Relaxed structures: Fm-3m CdO(100) on P42/mnm SnO2(100)

3 cells of CdO(100) on 2 of SnO2(100), with [011] along [001]; the film is strained by −3.7% and −4.8% in the plane and +5.0% along its normal. The learned potential PET-MAD placed the film on the substrate, for up to three pairs of terminations. DFT then relaxed up to 6 Å on each side of the interface, with the rest of the substrate held and the rest of the film rigid, and the same atoms of each slab alone.

The interface (30 Cd, 62 O and 16 Sn atoms), relaxed in r2SCAN+rVV10:
108
Lattice="3.2048 0 0 0 9.5039 0 0 0 56" pbc="T T F"
O 3.204 1.725 6.553
O 3.204 6.477 6.553
Sn 1.601 2.321 7.587
Sn 1.601 7.073 7.587
O 0 3.425 8.446
O 0 8.177 8.446
O 1.601 0.973 9.104
O 1.601 5.725 9.104
Sn 3.203 0.005 9.989
Sn 3.203 4.757 9.989
O 1.601 3.822 10.897
O 1.601 8.574 10.897
O 0 1.451 11.448
O 0 6.203 11.448
Sn 1.602 2.376 12.361
Sn 1.602 7.128 12.361
O 0 3.3 13.284
O 0 8.052 13.284
O 1.602 0.923 13.813
O 1.602 5.676 13.813
Sn 0 0 14.737
Sn 0 4.752 14.737
O 1.602 3.828 15.661
O 1.602 8.58 15.661
O 0 1.452 16.189
O 0 6.204 16.189
Sn 1.602 2.376 17.113
Sn 1.602 7.128 17.113
O 0 3.3 18.036
O 0 8.052 18.036
O 1.602 0.923 18.565
O 1.602 5.676 18.565
Sn 0 0 19.489
Sn 0 4.752 19.489
O 1.602 3.825 20.343
O 1.602 8.548 20.425
O 0 1.444 20.952
O 0.001 6.154 20.999
Sn 1.603 2.448 21.826
Sn 1.603 7.074 21.899
O 0 3.432 22.635
O 0.001 8.065 22.775
O 1.603 1.034 23.307
O 1.602 5.808 23.53
Sn 0 0.019 24.128
Sn 0 4.646 24.343
O 1.602 3.532 24.922
O 1.603 8.906 25.23
O 0 5.437 26.283
Cd 1.603 6.959 26.814
Cd 1.603 3.634 27.128
Cd 1.603 0.466 27.39
O 0 2.042 27.369
O 0 8.334 27.522
O 1.603 3.762 29.458
Cd 0 2.119 29.7
O 1.603 0.539 29.83
Cd 0 5.294 29.756
O 1.603 6.792 29.811
Cd 0 8.403 29.759
Cd 1.603 0.519 32.187
O 0 2.103 32.187
Cd 1.603 3.687 32.187
O 0 5.271 32.187
Cd 1.603 6.854 32.187
O 0 8.438 32.187
O 1.603 0.519 34.657
Cd 0 2.103 34.657
O 1.603 3.687 34.657
Cd 0 5.271 34.657
O 1.603 6.854 34.657
Cd 0 8.438 34.657
Cd 1.603 0.519 37.127
O 0 2.103 37.127
Cd 1.603 3.687 37.127
O 0 5.271 37.127
Cd 1.603 6.854 37.127
O 0 8.438 37.127
O 1.603 0.519 39.597
Cd 0 2.103 39.597
O 1.603 3.687 39.597
Cd 0 5.271 39.597
O 1.603 6.854 39.597
Cd 0 8.438 39.597
Cd 1.603 0.519 42.068
O 0 2.103 42.068
Cd 1.603 3.687 42.068
O 0 5.271 42.068
Cd 1.603 6.854 42.068
O 0 8.438 42.068
O 1.603 0.519 44.538
Cd 0 2.103 44.538
O 1.603 3.687 44.538
Cd 0 5.271 44.538
O 1.603 6.854 44.538
Cd 0 8.438 44.538
Cd 1.603 0.518 46.985
O 0 2.102 46.969
Cd 1.603 3.686 46.985
O 0 5.27 46.969
Cd 1.603 6.854 46.985
O 0 8.438 46.969
O 1.601 0.516 49.407
Cd 0 2.1 49.416
O 1.601 3.684 49.407
Cd 0 5.268 49.416
O 1.601 6.852 49.407
Cd 0 8.436 49.416

The strained slab of Fm-3m CdO(100) alone (30 Cd and 30 O atoms), relaxed in r2SCAN+rVV10:
60
Lattice="3.2048 0 0 0 9.5039 0 0 0 35.84" pbc="T T F"
Cd 1.603 0.53 6.873
O 0.001 2.114 6.864
Cd 1.603 3.698 6.873
O 0 5.282 6.864
Cd 1.603 6.866 6.873
O 0 8.45 6.864
O 1.603 0.531 9.298
Cd 0 2.115 9.303
O 1.603 3.699 9.298
Cd 0 5.283 9.303
O 1.603 6.867 9.298
Cd 0 8.451 9.303
Cd 1.603 0.531 11.743
O 0.001 2.115 11.743
Cd 1.603 3.699 11.743
O 0.001 5.283 11.743
Cd 1.603 6.867 11.743
O 0.001 8.451 11.743
O 1.603 0.531 14.214
Cd 0.001 2.115 14.214
O 1.603 3.699 14.214
Cd 0.001 5.283 14.214
O 1.603 6.867 14.214
Cd 0.001 8.451 14.214
Cd 1.603 0.531 16.684
O 0.001 2.115 16.684
Cd 1.603 3.699 16.684
O 0.001 5.283 16.684
Cd 1.603 6.867 16.684
O 0.001 8.451 16.684
O 1.603 0.531 19.154
Cd 0.001 2.115 19.154
O 1.603 3.699 19.154
Cd 0.001 5.283 19.154
O 1.603 6.867 19.154
Cd 0.001 8.451 19.154
Cd 1.603 0.531 21.625
O 0.001 2.115 21.625
Cd 1.603 3.699 21.625
O 0.001 5.283 21.625
Cd 1.603 6.867 21.625
O 0.001 8.451 21.625
O 1.603 0.531 24.095
Cd 0.001 2.115 24.095
O 1.603 3.699 24.095
Cd 0.001 5.283 24.095
O 1.603 6.867 24.095
Cd 0.001 8.451 24.095
Cd 1.603 0.53 26.542
O 0.001 2.115 26.526
Cd 1.603 3.698 26.542
O 0.001 5.283 26.526
Cd 1.603 6.866 26.542
O 0.001 8.451 26.526
O 1.601 0.529 28.964
Cd 0.001 2.113 28.973
O 1.601 3.697 28.964
Cd 0.001 5.281 28.973
O 1.601 6.865 28.964
Cd 0.001 8.449 28.973
